Relaxed structures: I4/mmm OsAl2(001) on F-43m InSb(100)

4 cells of OsAl2(001) on 2 of InSb(100), with [100] along [001]; the film is strained by +3.6% and +3.6% in the plane and −2.1% along its normal. The learned potential PET-MAD placed the film on the substrate, for up to three pairs of terminations. DFT then relaxed up to 6 Å on each side of the interface, with the rest of the substrate held and the rest of the film rigid, and the same atoms of each slab alone.

The interface (48 Al, 14 In, 24 Os and 14 Sb atoms), relaxed in r2SCAN+rVV10:
100
Lattice="4.6157 4.6157 0 -4.6157 4.6157 0 0 0 60.48" pbc="T T F"
Sb -0.364 2.307 7.65
In -2.288 6.902 7.675
Sb 0.401 6.923 7.652
In -4.61 4.614 9.347
In 0.002 4.613 9.345
Sb -2.303 4.629 11.004
Sb 2.312 4.602 11.001
In -2.308 2.308 12.617
In 2.308 2.308 12.617
Sb 0 2.308 14.249
Sb 0 6.923 14.249
In 0 0 15.881
In 0 4.616 15.881
Sb -2.308 4.616 17.513
Sb 2.308 4.616 17.513
In -2.308 2.308 19.144
In 2.308 2.308 19.144
Sb 0 2.308 20.776
Sb 0 6.923 20.776
In 0 0 22.408
In 0 4.616 22.408
Sb -2.292 4.61 24.023
Sb 2.285 4.61 24.051
In 2.256 2.282 25.68
In 2.257 6.937 25.681
Sb -0.058 1.935 27.291
Sb -0.058 7.274 27.292
In 0.372 4.604 28.215
Al 0.026 2.176 29.998
Al 2.433 4.602 29.992
Al 0.026 7.029 29.999
Al -2.262 4.602 30.068
Os -2.273 2.296 31.403
Os -4.569 4.602 31.443
Os 0.026 4.602 31.371
Os -2.273 6.908 31.403
Al 2.324 4.602 32.65
Al 0.038 2.314 32.66
Al -2.254 4.602 32.684
Al 0.038 6.89 32.66
Al -2.271 2.288 34.069
Al -4.585 4.602 34.068
Al 0.04 4.602 34.073
Al -2.271 6.916 34.069
Os 0.037 2.295 35.404
Os -2.271 4.602 35.404
Os 2.344 4.602 35.404
Os 0.037 6.91 35.404
Al -2.272 2.294 36.728
Al -4.58 4.601 36.728
Al 0.036 4.601 36.728
Al -2.272 6.909 36.728
Al 0.036 2.294 38.13
Al -2.272 4.602 38.13
Al 2.344 4.602 38.13
Al 0.036 6.91 38.13
Os -2.271 2.295 39.458
Os -4.579 4.602 39.458
Os 0.037 4.602 39.458
Os -2.271 6.91 39.458
Al 0.036 2.294 40.782
Al -2.272 4.601 40.782
Al 2.344 4.601 40.782
Al 0.036 6.909 40.782
Al -2.272 2.294 42.185
Al -4.58 4.602 42.185
Al 0.036 4.602 42.185
Al -2.272 6.91 42.185
Os 0.037 2.295 43.512
Os -2.271 4.602 43.512
Os 2.344 4.602 43.512
Os 0.037 6.91 43.512
Al -2.272 2.294 44.837
Al -4.58 4.601 44.837
Al 0.036 4.601 44.837
Al -2.272 6.909 44.837
Al 0.036 2.294 46.239
Al -2.272 4.602 46.239
Al 2.344 4.602 46.239
Al 0.036 6.91 46.239
Os -2.271 2.295 47.566
Os -4.579 4.602 47.566
Os 0.037 4.602 47.566
Os -2.271 6.91 47.566
Al 0.036 2.294 48.863
Al -2.272 4.602 48.863
Al 2.344 4.602 48.863
Al 0.036 6.91 48.863
Al -2.269 2.296 50.265
Al -4.577 4.604 50.265
Al 0.039 4.604 50.265
Al -2.269 6.912 50.265
Os 0.038 2.293 51.588
Os -2.27 4.601 51.588
Os 2.346 4.601 51.588
Os 0.038 6.909 51.588
Al -2.27 2.295 52.834
Al -4.578 4.603 52.834
Al 0.038 4.603 52.834
Al -2.27 6.911 52.834

The strained slab of I4/mmm OsAl2(001) alone (48 Al and 24 Os atoms), relaxed in r2SCAN+rVV10:
72
Lattice="4.6157 4.6157 0 -4.6157 4.6157 0 0 0 35.84" pbc="T T F"
Al 0.022 2.293 6.522
Al -2.286 4.601 6.522
Al 2.33 4.601 6.522
Al 0.022 6.909 6.522
Os -2.286 2.294 7.817
Os -4.594 4.601 7.817
Os 0.021 4.601 7.817
Os -2.286 6.909 7.817
Al 0.021 2.293 9.13
Al -2.286 4.601 9.13
Al 2.329 4.601 9.13
Al 0.021 6.909 9.13
Al -2.287 2.293 10.519
Al -4.595 4.601 10.519
Al 0.021 4.601 10.519
Al -2.287 6.909 10.519
Os 0.021 2.293 11.839
Os -2.287 4.601 11.839
Os 2.329 4.601 11.839
Os 0.021 6.909 11.839
Al -2.287 2.292 13.163
Al -4.595 4.6 13.163
Al 0.021 4.6 13.163
Al -2.287 6.908 13.163
Al 0.02 2.293 14.565
Al -2.288 4.601 14.565
Al 2.328 4.601 14.565
Al 0.02 6.909 14.565
Os -2.287 2.293 15.893
Os -4.595 4.601 15.893
Os 0.021 4.601 15.893
Os -2.287 6.909 15.893
Al 0.021 2.292 17.217
Al -2.287 4.6 17.217
Al 2.328 4.6 17.217
Al 0.021 6.908 17.217
Al -2.288 2.293 18.619
Al -4.595 4.601 18.619
Al 0.02 4.601 18.619
Al -2.287 6.909 18.619
Os 0.021 2.293 19.947
Os -2.287 4.601 19.947
Os 2.329 4.601 19.947
Os 0.021 6.909 19.947
Al -2.287 2.292 21.271
Al -4.595 4.6 21.271
Al 0.021 4.6 21.271
Al -2.287 6.908 21.271
Al 0.02 2.293 22.674
Al -2.288 4.601 22.674
Al 2.328 4.601 22.674
Al 0.02 6.909 22.674
Os -2.287 2.293 24.001
Os -4.595 4.601 24.001
Os 0.021 4.601 24.001
Os -2.287 6.909 24.001
Al 0.02 2.293 25.297
Al -2.287 4.6 25.297
Al 2.328 4.6 25.297
Al 0.021 6.908 25.297
Al -2.285 2.295 26.7
Al -4.592 4.602 26.7
Al 0.023 4.602 26.7
Al -2.285 6.91 26.7
Os 0.023 2.292 28.023
Os -2.285 4.6 28.023
Os 2.33 4.6 28.023
Os 0.023 6.908 28.023
Al -2.286 2.294 29.269
Al -4.594 4.602 29.269
Al 0.022 4.602 29.269
Al -2.286 6.909 29.269

The interface (48 Al, 14 In, 24 Os and 14 Sb atoms), relaxed in r2SCAN+rVV10:
100
Lattice="4.6157 4.6157 0 -4.6157 4.6157 0 0 0 60.48" pbc="T T F"
Sb 0.006 2.305 6.667
In 0.005 0.554 8.774
In 0.006 4.045 8.778
Sb -2.301 4.619 10.303
Sb 2.311 4.62 10.305
In -2.288 6.929 11.963
In 2.287 6.929 11.962
Sb 0 2.308 13.585
Sb 0 6.923 13.585
In 0 0 15.217
In 0 4.616 15.217
Sb -2.308 4.616 16.849
Sb 2.308 4.616 16.849
In -2.308 2.308 18.481
In 2.308 2.308 18.481
Sb 0 2.308 20.113
Sb 0 6.923 20.113
In 0 0 21.745
In 0 4.616 21.745
Sb -2.308 4.616 23.376
Sb 2.308 4.616 23.376
In -2.318 2.353 25.019
In -2.318 6.88 25.022
Sb -0.012 2.314 26.661
Sb -0.009 6.932 26.661
In 0.684 4.623 28.224
In 3.894 4.622 28.22
Sb -2.332 4.656 29.343
Al 2.28 2.365 30.969
Al 0.074 4.656 30.957
Al 4.487 4.656 30.956
Al 2.279 6.95 30.971
Os -2.335 4.656 32.327
Os -0.028 2.348 32.355
Os 2.28 4.657 32.407
Os -0.029 6.965 32.355
Al -0.013 0.041 33.615
Al 2.28 2.338 33.62
Al -2.336 2.361 33.621
Al -0.042 4.657 33.615
Al -0.028 2.349 35.022
Al -2.335 4.657 35.028
Al 2.28 4.657 35.022
Al -0.028 6.965 35.022
Os -0.027 0.042 36.355
Os -2.335 2.349 36.355
Os 2.28 2.349 36.355
Os -0.027 4.657 36.355
Al -0.028 2.349 37.68
Al -2.336 4.656 37.68
Al 2.28 4.656 37.68
Al -0.028 6.964 37.68
Al -0.028 0.041 39.082
Al -2.336 2.349 39.082
Al 2.28 2.349 39.082
Al -0.028 4.657 39.082
Os -0.027 2.349 40.409
Os -2.335 4.657 40.409
Os 2.28 4.657 40.409
Os -0.027 6.965 40.409
Al -0.028 0.041 41.734
Al -2.336 2.348 41.734
Al 2.28 2.349 41.734
Al -0.028 4.656 41.734
Al -0.028 2.349 43.136
Al -2.336 4.657 43.136
Al 2.28 4.657 43.136
Al -0.028 6.965 43.136
Os -0.027 0.042 44.464
Os -2.335 2.349 44.464
Os 2.28 2.349 44.464
Os -0.027 4.657 44.464
Al -0.028 2.349 45.788
Al -2.336 4.656 45.788
Al 2.28 4.656 45.788
Al -0.028 6.964 45.788
Al -0.028 0.041 47.19
Al -2.336 2.349 47.19
Al 2.28 2.349 47.19
Al -0.028 4.657 47.19
Os -0.027 2.349 48.518
Os -2.335 4.657 48.518
Os 2.28 4.657 48.518
Os -0.027 6.965 48.518
Al -0.028 0.041 49.814
Al -2.336 2.349 49.814
Al 2.28 2.349 49.814
Al -0.028 4.657 49.814
Al -0.025 2.351 51.217
Al -2.333 4.659 51.217
Al 2.283 4.659 51.217
Al -0.025 6.966 51.217
Os -0.026 0.041 52.54
Os -2.334 2.348 52.54
Os 2.282 2.348 52.54
Os -0.026 4.656 52.54
Al -0.026 2.35 53.786
Al -2.334 4.658 53.786
Al 2.281 4.658 53.786
Al -0.026 6.965 53.786
